Relaxed surfaces of Hf2TiN (P63/mmc)

Miller indices refer to the conventional cell with roughly a = 3.2 Å, c = 15.0 Å. A slab's termination, or an adsorbate's site, needn't be the most stable one. Unless it was free, the lattice is the bulk crystal's, which may come from another functional.

A (0001) slab (4 Hf, 2 N and 2 Ti atoms, net moment 0.1 μB), relaxed in r2SCAN with the first 4 atoms held:
8
Lattice="3.1563 0 0 -1.5782 2.7335 0 0 0 27.5699" pbc="T T F"
Ti 1.578 0.911 6.314
Hf 0 1.822 8.651
N 0 0 9.999
Hf 1.578 0.911 11.322
Ti 0 1.822 13.748
Hf 1.578 0.911 16.215
N 0 0 17.519
Hf 0 1.822 18.798

A (0001) slab with Cl added as an adsorbate (1 Cl, 16 Hf, 8 N and 8 Ti atoms, net moment 0.9 μB), relaxed in r2SCAN with the first 16 atoms held:
33
Lattice="6.3127 0 0 -3.1563 5.4669 0 0 0 27.5699" pbc="T T F"
Hf 0 1.822 6.272
Hf 3.156 1.822 6.272
Hf -1.578 4.556 6.272
Hf 1.578 4.556 6.272
N 0 0 7.55
N 3.156 0 7.55
N -1.578 2.733 7.55
N 1.578 2.733 7.55
Hf 1.578 0.911 8.855
Hf 4.735 0.911 8.855
Hf 0 3.645 8.855
Hf 3.156 3.645 8.855
Ti 0 1.822 11.322
Ti 3.156 1.822 11.322
Ti -1.578 4.556 11.322
Ti 1.578 4.556 11.322
Hf 1.579 0.911 13.742
Hf 4.735 0.911 13.742
Hf 0.001 3.645 13.742
Hf 3.156 3.645 13.742
N 0 0 15.069
N -1.574 2.736 15.07
N 1.574 2.736 15.071
N 0.001 5.462 15.071
Hf 0 1.819 16.417
Hf 3.156 1.822 16.407
Hf -1.581 4.557 16.417
Hf 1.581 4.558 16.42
Ti -0.002 3.643 18.712
Ti 1.625 0.938 18.76
Ti 4.69 0.941 18.764
Ti 3.16 3.591 18.764
Cl 0.002 0.001 20.414

A (0001) slab with Cl added as an adsorbate (1 Cl, 16 Hf, 8 N and 8 Ti atoms, net moment 0.6 μB), relaxed in r2SCAN with the first 16 atoms held:
33
Lattice="6.3127 0 0 -3.1563 5.4669 0 0 0 27.5699" pbc="T T F"
Ti 1.578 0.911 6.314
Ti 4.735 0.911 6.314
Ti 0 3.645 6.314
Ti 3.156 3.645 6.314
Hf 0 1.822 8.651
Hf 3.156 1.822 8.651
Hf -1.578 4.556 8.651
Hf 1.578 4.556 8.651
N 0 0 9.999
N 3.156 0 9.999
N -1.578 2.733 9.999
N 1.578 2.733 9.999
Hf 1.578 0.911 11.322
Hf 4.735 0.911 11.322
Hf 0 3.645 11.322
Hf 3.156 3.645 11.322
Ti 0 1.816 13.751
Ti 3.156 1.822 13.754
Ti -1.583 4.559 13.751
Ti 1.583 4.559 13.751
Hf 1.575 0.909 16.206
Hf 4.738 0.909 16.206
Hf 0 3.645 16.206
Hf 3.156 3.648 16.206
N 0 0 17.547
N 3.156 0 17.504
N -1.578 2.733 17.504
N 1.578 2.733 17.504
Hf 3.156 1.822 18.744
Hf 0 1.853 18.809
Hf -1.552 4.541 18.809
Hf 1.552 4.541 18.809
Cl 0 0 20.678

A (0001) slab with OH added as an adsorbate (1 H, 16 Hf, 8 N, 1 O and 8 Ti atoms, net moment 1.1 μB), relaxed in r2SCAN with the first 16 atoms held:
34
Lattice="6.3127 0 0 -3.1563 5.4669 0 0 0 27.5699" pbc="T T F"
Hf 0 1.822 6.272
Hf 3.156 1.822 6.272
Hf -1.578 4.556 6.272
Hf 1.578 4.556 6.272
N 0 0 7.55
N 3.156 0 7.55
N -1.578 2.733 7.55
N 1.578 2.733 7.55
Hf 1.578 0.911 8.855
Hf 4.735 0.911 8.855
Hf 0 3.645 8.855
Hf 3.156 3.645 8.855
Ti 0 1.822 11.322
Ti 3.156 1.822 11.322
Ti -1.578 4.556 11.322
Ti 1.578 4.556 11.322
Hf 1.581 0.914 13.744
Hf 4.731 0.914 13.744
Hf 0 3.645 13.741
Hf 3.156 3.642 13.744
N 0 0.001 15.065
N 3.156 0.003 15.074
N 1.579 2.734 15.074
N 4.733 2.734 15.074
Hf 0 1.819 16.408
Hf 3.156 1.823 16.444
Hf -1.582 4.558 16.408
Hf 1.581 4.558 16.408
Ti -0.001 3.645 18.69
Ti 1.542 0.891 18.773
Ti 4.767 0.892 18.773
Ti 3.155 3.682 18.772
O 6.311 0 19.888
H 3.153 5.465 20.852

A (0001) slab with OH added as an adsorbate (1 H, 16 Hf, 8 N, 1 O and 8 Ti atoms, net moment 3.8 μB), relaxed in r2SCAN with the first 16 atoms held:
34
Lattice="6.3127 0 0 -3.1563 5.4669 0 0 0 27.5699" pbc="T T F"
Ti 1.578 0.911 6.314
Ti 4.735 0.911 6.314
Ti 0 3.645 6.314
Ti 3.156 3.645 6.314
Hf 0 1.822 8.651
Hf 3.156 1.822 8.651
Hf -1.578 4.556 8.651
Hf 1.578 4.556 8.651
N 0 0 9.999
N 3.156 0 9.999
N -1.578 2.733 9.999
N 1.578 2.733 9.999
Hf 1.578 0.911 11.322
Hf 4.735 0.911 11.322
Hf 0 3.645 11.322
Hf 3.156 3.645 11.322
Ti 0.004 1.819 13.742
Ti 3.151 1.819 13.742
Ti -1.579 4.563 13.742
Ti 1.578 4.556 13.734
Hf 1.578 0.91 16.202
Hf 4.734 0.916 16.184
Hf -0.005 3.641 16.184
Hf 3.161 3.641 16.183
N 0.018 0.01 17.535
N 3.138 0.01 17.535
N 1.578 2.712 17.534
N 4.734 2.733 17.47
Hf 1.577 4.555 18.713
Hf -0.047 1.849 18.779
Hf 3.202 1.849 18.777
Hf -1.579 4.502 18.777
O 1.58 0.908 20.016
H 1.581 0.908 20.978

A (0001) slab (16 Hf, 8 N and 8 Ti atoms, net moment 0.4 μB), relaxed in r2SCAN with the first 16 atoms held:
32
Lattice="6.3127 0 0 -3.1563 5.4669 0 0 0 27.5699" pbc="T T F"
Hf 0 1.822 6.272
Hf 3.156 1.822 6.272
Hf -1.578 4.556 6.272
Hf 1.578 4.556 6.272
N 0 0 7.55
N 3.156 0 7.55
N -1.578 2.733 7.55
N 1.578 2.733 7.55
Hf 1.578 0.911 8.855
Hf 4.735 0.911 8.855
Hf 0 3.645 8.855
Hf 3.156 3.645 8.855
Ti 0 1.822 11.322
Ti 3.156 1.822 11.322
Ti -1.578 4.556 11.322
Ti 1.578 4.556 11.322
Hf 1.579 0.912 13.747
Hf 4.733 0.912 13.747
Hf 0 3.645 13.741
Hf 3.156 3.644 13.747
N 0 0.001 15.067
N 3.156 0.001 15.071
N -1.579 2.734 15.071
N 1.578 2.734 15.071
Hf 0 1.825 16.417
Hf 3.156 1.823 16.426
Hf -1.577 4.556 16.416
Hf 1.577 4.556 16.417
Ti 1.571 0.908 18.757
Ti 4.744 0.906 18.757
Ti 0 3.646 18.754
Ti 3.156 3.655 18.757
